Relaxed structures from a DFT study of Zr(NEtMe)4 adsorbed on TiN(111), with a full layer of O in the places of the next N, and H on one O in three

They can include metastable forms and reference structures, such as a clean host or a free molecule. Learned potentials proposed many of the starting structures, and made any amorphous part.

A slab (C12H39N67O42Ti84Zr), relaxed in r2SCAN+rVV10 with the first 84 atoms held:
245
Lattice="13.6884 0 0 -6.8442 11.8545 0 0 0 34" pbc="T T F"
O 4.563 0 5
O 1.629 0.565 5
O 12.385 1.129 5
O 9.452 1.694 5
O 6.518 2.258 5
O 3.585 2.822 5
O 0.652 3.387 5
O -2.281 3.951 5
O 8.474 4.516 5
O 5.541 5.08 5
O 2.607 5.645 5
O -0.326 6.21 5
O -3.259 6.774 5
O 7.496 7.338 5
O 4.563 7.903 5
O 1.63 8.467 5
O -1.304 9.032 5
O -4.237 9.597 5
O 6.518 10.161 5
O 3.585 10.726 5
O 0.652 11.29 5
Ti 9.126 0 5.95
Ti 6.192 0.565 5.95
Ti 3.259 1.129 5.95
Ti 0.326 1.694 5.95
Ti 11.081 2.258 5.95
Ti 8.148 2.822 5.95
Ti 5.215 3.387 5.95
Ti 2.281 3.951 5.95
Ti -0.652 4.516 5.95
Ti 10.103 5.08 5.95
Ti 7.17 5.645 5.95
Ti 4.237 6.21 5.95
Ti 1.304 6.774 5.95
Ti -1.63 7.338 5.95
Ti -4.563 7.903 5.95
Ti 6.192 8.467 5.95
Ti 3.259 9.032 5.95
Ti 0.326 9.597 5.95
Ti -2.607 10.161 5.95
Ti -5.541 10.726 5.95
Ti 5.215 11.29 5.95
N 0 0 7.17
N 10.755 0.565 7.17
N 7.822 1.129 7.17
N 4.889 1.694 7.17
N 1.956 2.258 7.17
N -0.978 2.822 7.17
N 9.777 3.387 7.17
N 6.844 3.951 7.17
N 3.911 4.516 7.17
N 0.978 5.08 7.17
N -1.956 5.645 7.17
N 8.8 6.21 7.17
N 5.867 6.774 7.17
N 2.933 7.338 7.17
N 0 7.903 7.17
N -2.933 8.467 7.17
N 7.822 9.032 7.17
N 4.889 9.597 7.17
N 1.956 10.161 7.17
N -0.978 10.726 7.17
N -3.911 11.29 7.17
Ti 4.563 0 8.389
Ti 1.629 0.565 8.389
Ti 12.385 1.129 8.389
Ti 9.452 1.694 8.389
Ti 6.518 2.258 8.389
Ti 3.585 2.822 8.389
Ti 0.652 3.387 8.389
Ti -2.281 3.951 8.389
Ti 8.474 4.516 8.389
Ti 5.541 5.08 8.389
Ti 2.607 5.645 8.389
Ti -0.326 6.21 8.389
Ti -3.259 6.774 8.389
Ti 7.496 7.338 8.389
Ti 4.563 7.903 8.389
Ti 1.63 8.467 8.389
Ti -1.304 9.032 8.389
Ti -4.237 9.597 8.389
Ti 6.518 10.161 8.389
Ti 3.585 10.726 8.389
Ti 0.652 11.29 8.389
N 9.126 0.002 9.611
N 6.198 0.565 9.611
N 3.261 1.124 9.612
N 0.326 1.695 9.614
N 11.087 2.258 9.615
N 8.15 2.82 9.611
N 5.214 3.388 9.614
N 2.289 3.952 9.613
N -0.65 4.511 9.611
N 10.101 5.081 9.614
N 7.178 5.644 9.615
N 4.239 6.205 9.613
N 1.302 6.775 9.612
N -1.623 7.337 9.613
N -4.559 7.902 9.611
N 6.194 8.465 9.611
N 3.267 9.032 9.612
N 0.328 9.592 9.612
N -2.61 10.164 9.613
N -5.537 10.726 9.612
N 5.217 11.284 9.612
Ti 10.766 0.557 10.831
Ti 4.889 1.686 10.834
Ti 1.964 2.257 10.837
Ti 9.781 3.388 10.834
Ti 6.851 3.953 10.836
Ti 0.983 5.077 10.831
Ti -1.952 5.639 10.835
Ti 8.808 6.219 10.844
Ti 5.871 6.768 10.837
Ti 2.934 7.338 10.838
Ti -2.925 8.465 10.837
Ti 7.825 9.029 10.836
Ti 4.9 9.589 10.845
Ti 1.967 10.154 10.828
Ti -0.98 10.723 10.829
Ti -3.913 11.288 10.848
Ti -6.84 11.853 10.837
Ti 7.827 1.13 10.852
Ti -0.976 2.821 10.857
Ti 3.918 4.514 10.856
Ti 0.006 7.904 10.854
N 4.568 -0.001 12.072
N 1.648 0.553 12.068
N 12.392 1.138 12.067
N 9.445 1.692 12.061
N 6.533 2.252 12.062
N 3.59 2.831 12.069
N 0.643 3.381 12.067
N -2.268 3.941 12.068
N 8.477 4.507 12.075
N 5.532 5.076 12.067
N 2.621 5.633 12.068
N -0.32 6.22 12.067
N -3.271 6.765 12.066
N 7.511 7.324 12.066
N 4.568 7.917 12.069
N 1.623 8.461 12.065
N -1.293 9.021 12.065
N -4.227 9.609 12.067
N 6.508 10.156 12.066
N 3.588 10.723 12.069
N 0.657 11.294 12.052
Ti 0.394 1.635 13.243
Ti 11.009 2.231 13.239
Ti 5.276 3.332 13.235
Ti 2.203 3.921 13.249
Ti -0.635 4.598 13.247
Ti 10.163 5.017 13.242
Ti 7.099 5.61 13.241
Ti 4.26 6.292 13.25
Ti 1.373 6.719 13.244
Ti -1.712 7.31 13.245
Ti -4.543 7.984 13.247
Ti 6.261 8.412 13.243
Ti 3.179 9.012 13.246
Ti 0.344 9.67 13.23
Ti -2.533 10.115 13.242
Ti -5.616 10.696 13.244
Ti 5.225 11.367 13.241
Ti 6.184 0.568 13.277
Ti 3.288 1.206 13.251
Ti 8.149 2.819 13.319
Ti 2.293 11.852 13.274
O 10.756 0.552 14.279
O 7.832 1.112 14.319
O 4.901 1.683 14.288
O 1.966 2.253 14.275
O 9.779 3.381 14.287
O 6.853 3.946 14.274
O 0.983 5.079 14.275
O -1.954 5.639 14.275
O 5.877 6.766 14.277
O 2.938 7.342 14.277
O -2.922 8.47 14.276
O 7.829 9.029 14.275
O 1.954 10.169 14.276
O -0.955 10.725 14.274
O -6.843 11.851 14.275
O -0.965 2.824 14.376
O 3.911 4.519 14.381
O 8.808 6.212 14.368
O 0.001 7.892 14.38
O 4.896 9.592 14.382
O -3.907 11.285 14.384
H -0.927 2.848 15.337
H 3.871 4.544 15.342
H 8.842 6.218 15.33
H -0.028 7.812 15.338
H 4.933 9.573 15.343
H -3.955 11.267 15.344
H 0.667 11.739 15.88
H 5.52 3.362 16.189
H 12.542 0.869 16.289
H 10.247 1.56 16.289
H 3.079 10.936 16.302
H 7.095 5.224 16.37
H 5.362 0.285 16.505
H 0.966 9.564 16.494
H 9.531 4.658 16.638
H 11.15 2.984 16.747
H -1.254 10.41 16.709
N 0.516 11.575 16.886
C 10.864 1.98 17.104
C -0.942 11.389 17.081
C 5.791 3.185 17.233
C 1.236 10.322 17.233
C 2.736 10.512 17.248
C 12.112 1.114 17.262
C 7.495 4.875 17.332
C 8.979 5.17 17.431
H 9.162 6.247 17.356
H 3.229 9.547 17.386
H 5.549 2.136 17.452
N 7.201 3.461 17.464
H 11.878 0.173 17.762
H -0.816 1.626 17.857
Zr 8.104 1.722 17.91
H 5.154 3.791 17.894
H 6.948 5.429 18.112
H 3.055 11.169 18.064
H -1.179 11.478 18.144
H 0.869 9.994 18.21
N 10.052 2.104 18.308
H 9.384 4.84 18.389
H 11.288 3.561 19.189
C 10.757 2.633 19.451
H 1.618 11.525 19.712
N 7.337 1.423 19.769
H 11.505 1.933 19.845
H 6.012 3.019 19.982
H 10.052 2.864 20.25
C 7.784 0.191 20.403
C 6.384 2.172 20.558
H 0.082 11.367 20.553
H 5.527 1.547 20.848
H 6.826 2.569 21.48
H 9.374 1.034 21.607
C 8.515 0.375 21.73
H 2.026 11.266 22.1
H 7.86 0.799 22.492

A slab (C12H39N67O42Ti84Zr), relaxed in r2SCAN+rVV10 with the first 84 atoms held:
245
Lattice="13.6884 0 0 -6.8442 11.8545 0 0 0 34" pbc="T T F"
O 4.563 0 5
O 1.629 0.565 5
O 12.385 1.129 5
O 9.452 1.694 5
O 6.518 2.258 5
O 3.585 2.822 5
O 0.652 3.387 5
O -2.281 3.951 5
O 8.474 4.516 5
O 5.541 5.08 5
O 2.607 5.645 5
O -0.326 6.21 5
O -3.259 6.774 5
O 7.496 7.338 5
O 4.563 7.903 5
O 1.63 8.467 5
O -1.304 9.032 5
O -4.237 9.597 5
O 6.518 10.161 5
O 3.585 10.726 5
O 0.652 11.29 5
Ti 9.126 0 5.95
Ti 6.192 0.565 5.95
Ti 3.259 1.129 5.95
Ti 0.326 1.694 5.95
Ti 11.081 2.258 5.95
Ti 8.148 2.822 5.95
Ti 5.215 3.387 5.95
Ti 2.281 3.951 5.95
Ti -0.652 4.516 5.95
Ti 10.103 5.08 5.95
Ti 7.17 5.645 5.95
Ti 4.237 6.21 5.95
Ti 1.304 6.774 5.95
Ti -1.63 7.338 5.95
Ti -4.563 7.903 5.95
Ti 6.192 8.467 5.95
Ti 3.259 9.032 5.95
Ti 0.326 9.597 5.95
Ti -2.607 10.161 5.95
Ti -5.541 10.726 5.95
Ti 5.215 11.29 5.95
N 0 0 7.17
N 10.755 0.565 7.17
N 7.822 1.129 7.17
N 4.889 1.694 7.17
N 1.956 2.258 7.17
N -0.978 2.822 7.17
N 9.777 3.387 7.17
N 6.844 3.951 7.17
N 3.911 4.516 7.17
N 0.978 5.08 7.17
N -1.956 5.645 7.17
N 8.8 6.21 7.17
N 5.867 6.774 7.17
N 2.933 7.338 7.17
N 0 7.903 7.17
N -2.933 8.467 7.17
N 7.822 9.032 7.17
N 4.889 9.597 7.17
N 1.956 10.161 7.17
N -0.978 10.726 7.17
N -3.911 11.29 7.17
Ti 4.563 0 8.389
Ti 1.629 0.565 8.389
Ti 12.385 1.129 8.389
Ti 9.452 1.694 8.389
Ti 6.518 2.258 8.389
Ti 3.585 2.822 8.389
Ti 0.652 3.387 8.389
Ti -2.281 3.951 8.389
Ti 8.474 4.516 8.389
Ti 5.541 5.08 8.389
Ti 2.607 5.645 8.389
Ti -0.326 6.21 8.389
Ti -3.259 6.774 8.389
Ti 7.496 7.338 8.389
Ti 4.563 7.903 8.389
Ti 1.63 8.467 8.389
Ti -1.304 9.032 8.389
Ti -4.237 9.597 8.389
Ti 6.518 10.161 8.389
Ti 3.585 10.726 8.389
Ti 0.652 11.29 8.389
N 9.124 0.002 9.613
N 6.196 0.564 9.611
N 3.26 1.124 9.614
N 0.327 1.694 9.611
N 11.088 2.257 9.611
N 8.149 2.817 9.612
N 5.214 3.389 9.613
N 2.288 3.951 9.615
N -0.649 4.513 9.61
N 10.102 5.082 9.613
N 7.177 5.645 9.613
N 4.239 6.205 9.612
N 1.303 6.776 9.613
N -1.621 7.339 9.613
N -4.561 7.9 9.612
N 6.19 8.469 9.612
N 3.266 9.031 9.614
N 0.33 9.595 9.612
N -2.606 10.159 9.61
N -5.534 10.727 9.614
N 5.217 11.287 9.614
Ti 10.753 0.561 10.832
Ti 7.82 1.126 10.847
Ti 4.894 1.692 10.838
Ti 1.963 2.253 10.835
Ti 9.777 3.38 10.829
Ti 6.851 3.95 10.836
Ti 0.983 5.085 10.832
Ti -1.949 5.649 10.83
Ti 5.873 6.771 10.832
Ti 2.936 7.334 10.837
Ti 0.009 7.906 10.848
Ti -2.928 8.462 10.836
Ti 7.823 9.031 10.835
Ti 1.964 10.158 10.836
Ti -0.974 10.725 10.836
Ti -3.897 11.28 10.842
Ti -6.834 11.851 10.835
Ti -0.971 2.821 10.852
Ti 3.914 4.514 10.857
Ti 8.806 6.207 10.854
Ti 4.895 9.599 10.856
N 1.628 0.566 12.074
N 12.395 1.135 12.062
N 9.456 1.693 12.07
N 6.536 2.246 12.069
N 3.593 2.832 12.069
N 0.649 3.377 12.061
N -2.273 3.945 12.052
N 8.479 4.524 12.066
N 5.532 5.074 12.068
N 2.621 5.635 12.069
N -0.322 6.207 12.072
N -3.266 6.769 12.065
N 7.51 7.327 12.067
N 4.569 7.913 12.068
N 1.619 8.458 12.068
N -1.289 9.016 12.066
N -4.232 9.611 12.065
N 6.51 10.155 12.067
N 3.597 10.715 12.067
N 0.661 11.301 12.067
N -2.292 11.849 12.065
Ti 6.115 0.534 13.248
Ti 3.271 1.205 13.239
Ti 8.177 2.898 13.246
Ti 5.283 3.326 13.247
Ti 2.207 3.925 13.241
Ti 10.168 5.027 13.231
Ti 7.092 5.614 13.249
Ti 4.256 6.291 13.247
Ti 1.366 6.71 13.249
Ti -1.703 7.299 13.246
Ti -4.54 7.986 13.244
Ti 6.263 8.413 13.245
Ti 3.179 9.004 13.248
Ti 0.345 9.675 13.244
Ti -2.538 10.104 13.242
Ti -5.62 10.705 13.244
Ti 5.233 11.365 13.239
Ti 2.352 11.808 13.24
Ti 0.329 1.693 13.317
Ti 11.076 2.25 13.275
Ti -0.642 4.523 13.27
O 0.01 0.002 14.287
O 10.759 0.571 14.281
O 4.89 1.689 14.277
O 1.96 2.252 14.276
O -0.981 2.822 14.313
O 9.795 3.385 14.275
O 6.857 3.946 14.276
O 0.979 5.073 14.289
O -1.954 5.627 14.277
O 5.875 6.771 14.275
O 2.937 7.333 14.276
O -2.923 8.459 14.276
O 7.829 9.034 14.276
O 1.965 10.164 14.276
O -0.971 10.72 14.275
O 7.827 1.123 14.384
O 3.926 4.515 14.381
O 8.802 6.212 14.38
O 0.006 7.9 14.384
O 4.894 9.585 14.376
O -3.901 11.277 14.363
H 7.802 1.099 15.345
H 3.979 4.54 15.341
H 8.758 6.262 15.339
H 0.02 7.945 15.344
H 4.899 9.536 15.337
H -3.907 11.229 15.324
H -1.644 3.616 15.9
H 11.957 0.507 16.323
H 10.031 2.073 16.33
H 2.265 3.561 16.259
H 3.313 10.772 16.291
H 3.005 1.24 16.373
H 10.051 4.596 16.469
H -0.167 5.245 16.453
H -5.617 11.326 16.623
H -1.747 5.987 16.66
H 5.832 10.833 16.766
N -1.716 3.878 16.898
C -1.081 5.212 17.046
C 5.133 11.605 17.128
C 10.527 3.969 17.228
C 2.513 1.057 17.339
C 9.863 2.61 17.266
C 2.007 3.403 17.31
H -4.07 10.766 17.301
C 3.735 11.008 17.27
H 8.785 2.73 17.394
C -4.877 11.498 17.409
N 1.483 2.061 17.521
H 1.268 4.167 17.586
H 3.056 11.708 17.76
H 2.889 3.586 17.942
H 3.757 10.093 17.866
Zr -0.464 2.215 17.997
H 3.291 1.198 18.108
H 10.231 1.999 18.097
H -0.865 5.397 18.101
H 10.444 4.479 18.192
N 12.509 0.353 18.345
H -5.357 11.31 18.371
H 6.23 10.37 19.199
C 5.73 11.31 19.474
H 11.298 3.039 19.761
N -0.309 3.013 19.859
H 4.736 11.047 19.861
H 1.747 3.261 20.095
H 6.298 11.77 20.284
C -1.596 3.301 20.475
H -1.695 4.386 20.649
C 0.829 3.399 20.664
H 0.765 4.455 20.967
H 11.895 1.477 21.624
H 0.915 2.801 21.579
C 11.819 2.554 21.777
H 10.815 2.781 22.139
H -1.164 2.842 22.558

The free adsorbate (C12H32N4Zr), relaxed in r2SCAN+rVV10:
49
C12H32N4Zr
Zr -0.383 -0.049 -0.043
C 2.456 2.362 -1.803
C 1.522 2.22 -0.603
N 0.19 1.727 -0.918
C -0.561 2.599 -1.793
H 2.539 1.418 -2.343
H 2.1 3.122 -2.5
H 3.453 2.659 -1.473
H 1.45 3.193 -0.089
H 1.982 1.531 0.119
H -1.584 2.235 -1.903
H -0.61 3.624 -1.392
H -0.133 2.666 -2.802
C 2.955 -1.631 1.7
C 1.695 -2.187 1.041
N 1.191 -1.373 -0.049
C 1.988 -1.46 -1.255
H 2.755 -0.639 2.112
H 3.778 -1.546 0.988
H 3.287 -2.28 2.513
H 1.893 -3.209 0.679
H 0.912 -2.274 1.801
H 3.019 -1.104 -1.12
H 1.545 -0.849 -2.049
H 2.039 -2.493 -1.632
C -0.169 2.473 2.496
C -0.946 1.246 2.929
N -0.929 0.198 1.935
C -1.618 -0.991 2.404
H -0.567 2.879 1.563
H 0.882 2.226 2.33
H -0.217 3.25 3.261
H -0.526 0.864 3.875
H -1.987 1.531 3.162
H -1.635 -1.77 1.629
H -2.665 -0.786 2.674
H -1.127 -1.427 3.288
C -1.205 -2.836 -2.158
C -2.395 -1.959 -1.819
N -2.022 -0.784 -1.065
C -3.165 0.067 -0.796
H -1.525 -3.718 -2.714
H -0.689 -3.163 -1.253
H -0.486 -2.291 -2.773
H -3.14 -2.549 -1.256
H -2.901 -1.655 -2.75
H -3.963 -0.465 -0.256
H -3.604 0.475 -1.719
H -2.88 0.926 -0.171

A slab (C12H39N67O42Ti84Zr), relaxed in rev-vdW-DF2 with the first 84 atoms held:
245
Lattice="13.7076 0 0 -6.8538 11.8711 0 0 0 34.0476" pbc="T T F"
O 4.569 0 5.007
O 1.631 0.566 5.007
O 12.402 1.131 5.007
O 9.465 1.696 5.007
O 6.527 2.261 5.007
O 3.59 2.826 5.007
O 0.653 3.392 5.007
O -2.284 3.956 5.007
O 8.486 4.522 5.007
O 5.549 5.087 5.007
O 2.611 5.653 5.007
O -0.327 6.219 5.007
O -3.264 6.784 5.007
O 7.506 7.348 5.007
O 4.569 7.914 5.007
O 1.632 8.479 5.007
O -1.306 9.045 5.007
O -4.243 9.61 5.007
O 6.527 10.175 5.007
O 3.59 10.741 5.007
O 0.653 11.306 5.007
Ti 9.139 0 5.958
Ti 6.201 0.566 5.958
Ti 3.264 1.131 5.958
Ti 0.327 1.696 5.958
Ti 11.097 2.261 5.958
Ti 8.159 2.826 5.958
Ti 5.222 3.392 5.958
Ti 2.284 3.956 5.958
Ti -0.653 4.522 5.958
Ti 10.117 5.087 5.958
Ti 7.18 5.653 5.958
Ti 4.243 6.219 5.958
Ti 1.306 6.784 5.958
Ti -1.632 7.348 5.958
Ti -4.569 7.914 5.958
Ti 6.201 8.479 5.958
Ti 3.264 9.045 5.958
Ti 0.327 9.61 5.958
Ti -2.611 10.175 5.958
Ti -5.549 10.741 5.958
Ti 5.222 11.306 5.958
N 0 0 7.18
N 10.77 0.566 7.18
N 7.833 1.131 7.18
N 4.896 1.696 7.18
N 1.959 2.261 7.18
N -0.979 2.826 7.18
N 9.791 3.392 7.18
N 6.854 3.956 7.18
N 3.917 4.522 7.18
N 0.979 5.087 7.18
N -1.959 5.653 7.18
N 8.812 6.219 7.18
N 5.875 6.784 7.18
N 2.937 7.348 7.18
N 0 7.914 7.18
N -2.937 8.479 7.18
N 7.833 9.045 7.18
N 4.896 9.61 7.18
N 1.959 10.175 7.18
N -0.979 10.741 7.18
N -3.917 11.306 7.18
Ti 4.569 0 8.401
Ti 1.631 0.566 8.401
Ti 12.402 1.131 8.401
Ti 9.465 1.696 8.401
Ti 6.527 2.261 8.401
Ti 3.59 2.826 8.401
Ti 0.653 3.392 8.401
Ti -2.284 3.956 8.401
Ti 8.486 4.522 8.401
Ti 5.549 5.087 8.401
Ti 2.611 5.653 8.401
Ti -0.327 6.219 8.401
Ti -3.264 6.784 8.401
Ti 7.506 7.348 8.401
Ti 4.569 7.914 8.401
Ti 1.632 8.479 8.401
Ti -1.306 9.045 8.401
Ti -4.243 9.61 8.401
Ti 6.527 10.175 8.401
Ti 3.59 10.741 8.401
Ti 0.653 11.306 8.401
N 9.138 0.002 9.627
N 6.208 0.566 9.627
N 3.265 1.129 9.623
N 0.326 1.697 9.628
N 11.103 2.261 9.627
N 8.161 2.821 9.626
N 5.221 3.394 9.626
N 2.293 3.958 9.625
N -0.651 4.517 9.626
N 10.115 5.088 9.626
N 7.186 5.652 9.627
N 4.247 6.218 9.625
N 1.307 6.782 9.624
N -1.625 7.347 9.625
N -4.567 7.911 9.627
N 6.2 8.483 9.628
N 3.267 9.046 9.626
N 0.33 9.605 9.627
N -2.61 10.176 9.623
N -5.543 10.74 9.624
N 5.223 11.302 9.628
Ti 4.902 1.699 10.844
Ti 1.966 2.266 10.847
Ti 0.984 5.082 10.847
Ti -1.958 5.648 10.848
Ti -2.924 8.473 10.845
Ti 7.831 9.043 10.848
Ti -0.969 10.735 10.845
Ti 6.856 11.864 10.849
Ti 10.775 0.564 10.855
Ti 7.835 1.127 10.874
Ti -0.974 2.822 10.87
Ti 9.796 3.387 10.851
Ti 6.858 3.955 10.851
Ti 3.924 4.527 10.862
Ti 8.817 6.219 10.869
Ti 5.883 6.784 10.851
Ti 2.942 7.348 10.851
Ti 0.01 7.91 10.862
Ti 4.893 9.607 10.863
Ti 1.964 10.173 10.855
Ti -3.911 11.305 10.864
N 1.641 0.555 12.073
N 12.41 1.139 12.085
N 9.456 1.688 12.085
N 6.539 2.253 12.081
N 3.595 2.825 12.085
N 0.645 3.386 12.081
N -2.272 3.945 12.085
N 8.492 4.532 12.084
N 5.538 5.081 12.081
N 2.627 5.638 12.078
N -0.321 6.228 12.076
N -3.273 6.775 12.079
N 7.519 7.34 12.082
N 4.578 7.929 12.084
N 1.622 8.476 12.082
N -1.3 9.043 12.083
N -4.24 9.617 12.071
N 6.538 10.176 12.092
N 3.607 10.729 12.087
N 0.659 11.313 12.084
N -2.287 11.867 12.066
Ti 6.129 0.539 13.256
Ti 3.269 1.141 13.286
Ti 0.394 1.641 13.261
Ti 11.02 2.23 13.269
Ti 8.178 2.9 13.263
Ti 5.277 3.327 13.258
Ti 2.212 3.923 13.263
Ti -0.63 4.602 13.265
Ti 10.185 5.032 13.267
Ti 7.1 5.628 13.265
Ti 4.263 6.3 13.26
Ti 1.374 6.727 13.251
Ti -1.71 7.324 13.253
Ti -4.551 7.991 13.256
Ti 6.275 8.435 13.263
Ti 3.185 9.018 13.272
Ti 0.334 9.688 13.26
Ti -2.596 10.165 13.284
Ti -5.546 10.739 13.326
Ti 5.251 11.38 13.266
Ti 2.349 11.815 13.268
O 10.783 0.559 14.301
O 4.9 1.685 14.326
O 1.968 2.258 14.299
O 9.794 3.387 14.311
O 6.854 3.958 14.288
O 0.989 5.084 14.299
O -1.951 5.654 14.3
O 5.883 6.785 14.3
O 2.941 7.344 14.303
O -2.923 8.479 14.295
O 7.848 9.046 14.308
O 1.958 10.174 14.313
O -0.986 10.749 14.334
O -3.89 11.304 14.31
O -6.838 11.867 14.309
O 7.829 1.118 14.409
O -0.974 2.824 14.406
O 3.921 4.524 14.408
O 8.817 6.216 14.406
O 0.002 7.889 14.388
O 4.902 9.606 14.41
H 7.794 1.066 15.384
H -0.976 2.826 15.378
H 3.903 4.583 15.377
H 8.817 6.224 15.378
H 0.002 7.775 15.353
H 4.912 9.6 15.382
H -3.111 11.511 15.934
H -3.373 9.008 16.339
H -0.575 9.882 16.317
H 7.606 3.083 16.383
H 2.196 1.284 16.529
H 5.888 2.746 16.493
H 3.84 1.918 16.634
H 9.623 1.97 16.568
H 1.044 9.281 16.655
H 9.441 0.214 16.804
H -5.062 10.8 16.881
N -3.154 11.697 16.966
C 3.142 1.199 17.087
C 6.815 2.774 17.084
C 0.039 9.383 17.102
C 9.561 1.176 17.327
H -0.405 8.375 17.261
C -3.616 9.274 17.379
C -4.139 10.697 17.479
N 7.088 1.472 17.689
H -4.388 8.575 17.733
H 10.527 1.15 17.856
H 6.73 3.564 17.855
H -2.717 9.117 17.999
Zr -1.082 11.811 18.002
H 2.982 1.436 18.15
C 8.419 1.409 18.315
N 0.04 10.16 18.332
H 2.466 8.716 18.362
H -4.375 10.972 18.519
H 8.591 2.353 18.872
H 2.733 10.376 18.94
H 8.415 0.602 19.069
C 2.269 9.411 19.191
H 4.935 3.017 19.376
C 0.767 9.578 19.445
H 0.333 8.586 19.696
N 5.079 0.292 19.904
H -2.271 10.092 19.862
H 6.558 2.69 20.03
H 2.762 9.01 20.088
C 5.491 2.733 20.283
H 0.613 10.224 20.325
C -2.339 10.966 20.527
C 5 1.408 20.837
H -3.406 11.11 20.791
H 5.344 3.526 21.03
H 3.943 1.52 21.163
H -1.8 10.71 21.46
H 5.567 1.156 21.759
